Relaxed point defects in Ti4CN3 (R-3m)

Each is one defect in a periodic cell, named by the atoms that it adds and removes. Nearby atoms may have rearranged, and its site needn't be the most stable one. Unless it was free, the lattice is the bulk crystal's, which may come from another functional.

Au in place of one Ti atom (AuC12N36Ti47), relaxed in r2SCAN:
96
Lattice="9.0236 5.2098 0 0 -10.4195 0 3.0079 -3.4732 -9.841" pbc="T T T"
C 4.511 -11.296 -9.834
C 3.024 -8.674 -9.834
C 9.013 -8.674 -9.835
C 12.027 -8.675 -9.835
C 10.539 -6.075 -9.833
C 6.018 -3.487 -9.834
C 9.033 -3.464 -9.833
C 7.526 -0.876 -9.834
C 10.52 -0.865 -9.834
Au 6.021 -6.944 -8.968
Ti 3.01 -12.155 -8.604
Ti 4.534 -9.548 -8.621
Ti 7.504 -9.548 -8.622
Ti 3.021 -6.929 -8.619
Ti 9.014 -6.932 -8.62
Ti 4.507 -4.358 -8.617
Ti 7.53 -4.356 -8.619
Ti 10.543 -4.333 -8.615
Ti 6.019 -1.75 -8.616
Ti 9.027 -1.735 -8.61
Ti 10.518 0.876 -8.613
N 3.004 -10.421 -7.34
N 6.018 -10.406 -7.343
N 10.537 -7.815 -7.34
N 3.021 -5.215 -7.346
N 9.016 -5.214 -7.343
N 4.514 -2.597 -7.339
N 7.523 -2.595 -7.338
N 10.523 -2.606 -7.338
N 9.031 -0.004 -7.338
N 4.429 -7.862 -7.212
N 7.608 -7.862 -7.211
N 6.02 -5.11 -7.212
Ti 2.973 -8.71 -6.111
Ti 6.019 -8.651 -6.13
Ti 4.537 -6.089 -6.137
Ti 7.492 -6.09 -6.141
Ti 10.514 -6.09 -6.125
Ti 3.026 -3.482 -6.133
Ti 9.01 -3.48 -6.118
Ti 6.011 -3.422 -6.109
Ti 4.51 -0.851 -6.125
Ti 10.55 -0.873 -6.126
Ti 7.526 -0.847 -6.129
Ti 9.07 1.718 -6.109
N 4.512 -9.552 -4.911
N 3.007 -6.95 -4.907
N 6.017 -6.945 -4.916
N 9.026 -6.946 -4.906
N 10.512 -4.351 -4.912
N 1.525 -4.349 -4.907
N 4.513 -4.335 -4.906
N 7.521 -4.335 -4.91
N 3.01 -1.737 -4.916
N 6.022 -1.714 -4.908
N 9.027 -1.735 -4.92
N 7.527 0.87 -4.911
Ti 2.998 -10.403 -3.705
Ti 1.493 -7.825 -3.705
Ti 4.521 -7.815 -3.713
Ti 7.517 -7.817 -3.712
Ti 3.001 -5.199 -3.705
Ti 6.033 -5.218 -3.715
Ti 9.039 -5.198 -3.71
Ti 1.519 -2.615 -3.7
Ti 4.516 -2.593 -3.7
Ti 7.522 -2.594 -3.703
Ti 6.016 -0.006 -3.712
Ti 9.024 -0.01 -3.708
N 3.008 -8.69 -2.492
N 1.503 -6.08 -2.499
N 4.524 -6.079 -2.501
N 7.514 -6.076 -2.492
N 3.014 -3.473 -2.48
N 6.023 -3.474 -2.501
N 9.023 -3.473 -2.491
N 1.507 -0.864 -2.499
N 4.511 -0.857 -2.499
N 7.529 -0.86 -2.491
N 6.019 1.742 -2.493
N 9.025 1.731 -2.501
Ti 3.012 -6.994 -1.251
Ti 1.496 -9.558 -1.212
Ti 6.008 -6.949 -1.215
Ti 1.482 -4.356 -1.237
Ti 4.54 -4.354 -1.247
Ti 7.519 -4.329 -1.221
Ti 3.01 -1.705 -1.244
Ti 6.059 -1.708 -1.24
Ti 9.037 -1.74 -1.221
Ti 4.524 0.864 -1.222
Ti 7.524 0.882 -1.223
Ti 8.984 3.497 -1.249
C 3.01 -5.354 -0.071
C 1.381 -2.532 -0.073
C 4.641 -2.529 -0.072

Au in place of one C atom (AuC11N36Ti48), relaxed in r2SCAN:
96
Lattice="9.0236 5.2098 0 0 -10.4195 0 3.0079 -3.4732 -9.841" pbc="T T T"
C 10.524 -6.071 -9.84
C 9.025 -3.474 -9.839
Ti 4.531 -9.524 -8.622
Ti 7.485 -9.544 -8.62
Ti 6.024 -6.981 -8.613
Ti 9.038 -6.955 -8.63
Ti 3.004 -6.928 -8.634
Ti 7.556 -4.34 -8.618
Ti 10.507 -4.315 -8.621
Ti 9.008 -1.762 -8.622
Ti 6.005 -1.746 -8.636
Ti 3.019 -11.928 -8.428
Ti 4.713 -4.46 -8.437
Ti 10.327 0.755 -8.431
N 3.006 -10.354 -7.307
N 6.011 -10.417 -7.334
N 4.517 -7.811 -7.339
N 7.521 -7.819 -7.339
N 10.516 -7.807 -7.334
N 3.008 -5.221 -7.333
N 6.075 -5.239 -7.31
N 9.029 -5.207 -7.348
N 4.521 -2.598 -7.336
N 7.52 -2.612 -7.338
N 10.524 -2.605 -7.337
N 8.967 -0.035 -7.309
Ti 2.997 -3.471 -6.158
Ti 3.025 -8.687 -6.142
Ti 6.025 -8.681 -6.116
Ti 4.5 -6.087 -6.11
Ti 7.519 -6.063 -6.146
Ti 10.489 -6.075 -6.112
Ti 9.022 -3.488 -6.114
Ti 6.004 -3.446 -6.107
Ti 4.532 -0.869 -6.108
Ti 7.531 -0.872 -6.148
Ti 10.548 -0.889 -6.11
Ti 9.016 1.746 -6.106
N 1.503 -9.546 -4.918
N 4.52 -9.544 -4.921
N 3.011 -6.95 -4.917
N 6.012 -6.955 -4.924
N 9.018 -6.944 -4.914
N 1.505 -4.347 -4.923
N 4.508 -4.342 -4.921
N 7.524 -4.341 -4.92
N 3.014 -1.739 -4.927
N 6.019 -1.728 -4.917
N 9.02 -1.733 -4.924
N 7.511 0.861 -4.92
Ti 3.015 -10.429 -3.735
Ti 1.484 -7.794 -3.731
Ti 4.5 -7.811 -3.693
Ti 7.499 -7.814 -3.733
Ti 3.01 -5.195 -3.726
Ti 6.027 -5.237 -3.734
Ti 9.034 -5.212 -3.683
Ti 1.542 -2.608 -3.729
Ti 4.513 -2.62 -3.695
Ti 7.531 -2.596 -3.731
Ti 6.006 -0.002 -3.725
Ti 9.006 0.004 -3.699
N 3.064 -8.648 -2.532
N 1.508 -6.078 -2.504
N 4.512 -6.071 -2.503
N 7.511 -6.085 -2.505
N 3.003 -3.476 -2.493
N 9.024 -3.462 -2.508
N 5.957 -3.444 -2.531
N 1.516 -0.876 -2.506
N 4.51 -0.864 -2.502
N 7.514 -0.872 -2.502
N 6.02 1.734 -2.507
N 9.025 1.671 -2.534
Ti 1.704 -9.438 -1.41
Ti 7.319 -4.223 -1.404
Ti 9.012 3.245 -1.413
Ti 3.024 -6.921 -1.219
Ti 6.027 -6.937 -1.205
Ti 1.525 -4.368 -1.22
Ti 4.475 -4.343 -1.223
Ti 9.028 -1.755 -1.207
Ti 2.993 -1.728 -1.211
Ti 6.008 -1.702 -1.228
Ti 7.501 0.841 -1.219
Ti 4.547 0.861 -1.221
C 1.508 -7.809 0
C 0 -5.21 0
C 3.007 -5.209 -0.002
C 6.008 -5.207 0
C 1.508 -2.612 -0.001
C 4.512 -2.605 0
Au 0 0 0
C 3.016 -0.002 0
C 4.512 2.605 0
C 7.515 2.6 0

Au in place of one N atom (AuC12N35Ti48), relaxed in r2SCAN:
96
Lattice="9.0236 5.2098 0 0 -10.4195 0 3.0079 -3.4732 -9.841" pbc="T T T"
C 4.509 -11.285 -9.833
C 6.016 -8.69 -9.83
C 9.082 -8.714 -9.794
C 4.504 -6.073 -9.828
C 7.525 -6.073 -9.83
C 10.525 -6.085 -9.834
C 3.013 -3.473 -9.838
C 9.017 -3.473 -9.835
C 11.975 -3.507 -9.793
C 6.014 -3.407 -9.792
C 7.524 -0.862 -9.834
C 10.531 -0.873 -9.834
Ti 6.01 -6.948 -8.65
Ti 3.007 -12.163 -8.612
Ti 4.516 -9.573 -8.592
Ti 7.519 -9.565 -8.592
Ti 2.991 -6.949 -8.588
Ti 9.027 -6.929 -8.591
Ti 10.515 -4.352 -8.617
Ti 4.487 -4.329 -8.59
Ti 7.537 -4.329 -8.59
Ti 6.029 -1.716 -8.612
Ti 9.03 -1.739 -8.612
Ti 10.545 0.866 -8.616
N 3.002 -10.427 -7.344
N 6.02 -10.406 -7.344
N 4.517 -7.821 -7.346
N 7.513 -7.816 -7.346
N 10.536 -7.818 -7.347
N 3.014 -5.212 -7.343
N 6.013 -5.208 -7.343
N 9.014 -5.207 -7.345
N 4.507 -2.599 -7.347
N 7.528 -2.597 -7.349
N 10.516 -2.613 -7.347
N 9.032 -0.004 -7.344
Ti 4.53 -6.082 -6.155
Ti 10.528 -6.074 -6.161
Ti 6.019 -3.47 -6.156
Ti 9.021 -3.476 -6.153
Ti 4.51 -0.864 -6.16
Ti 10.525 -0.867 -6.162
Ti 9.031 1.728 -6.155
Ti 2.997 -8.683 -6.119
Ti 6.017 -8.669 -6.148
Ti 7.512 -6.087 -6.118
Ti 3.01 -3.474 -6.098
Ti 7.514 -0.866 -6.122
N 3.008 -7.03 -4.974
N 8.952 -6.907 -4.974
N 6.088 -1.695 -4.973
N 4.518 -9.557 -4.928
N 6.007 -6.95 -4.924
N 4.526 -4.349 -4.941
N 7.518 -4.332 -4.928
N 10.522 -4.348 -4.926
N 3.007 -1.719 -4.942
N 9.033 -1.74 -4.928
N 7.522 0.877 -4.928
N 10.513 0.859 -4.938
Ti 3.001 -5.437 -3.866
Ti 1.304 -2.49 -3.86
Ti 4.711 -2.491 -3.864
Ti 3.009 -10.447 -3.705
Ti 1.489 -7.824 -3.7
Ti 4.531 -7.818 -3.705
Ti 7.502 -7.824 -3.708
Ti 5.997 -5.2 -3.714
Ti 9.031 -5.19 -3.711
Ti 7.533 -2.62 -3.701
Ti 6.016 0.011 -3.703
Ti 9.045 0.014 -3.704
N 3.009 -8.683 -2.505
N 1.488 -6.098 -2.489
N 4.529 -6.097 -2.489
N 7.52 -6.078 -2.507
Au 3.008 -3.472 -2.477
N 6.04 -3.479 -2.49
N 9.023 -3.475 -2.49
N 7.52 -0.869 -2.504
N 1.494 -0.844 -2.489
N 4.519 -0.844 -2.489
N 6.016 1.737 -2.491
N 8.997 1.733 -2.49
Ti 1.481 -9.524 -1.219
Ti 6.025 -6.981 -1.218
Ti 3.006 -6.921 -1.22
Ti 7.554 -4.338 -1.219
Ti 9.007 -1.762 -1.222
Ti 5.995 -1.747 -1.221
Ti 4.531 0.897 -1.224
Ti 7.487 0.872 -1.223
Ti 9.045 3.459 -1.216
Ti 1.306 -4.457 -1.093
Ti 4.712 -4.458 -1.099
Ti 3.013 -1.508 -1.09
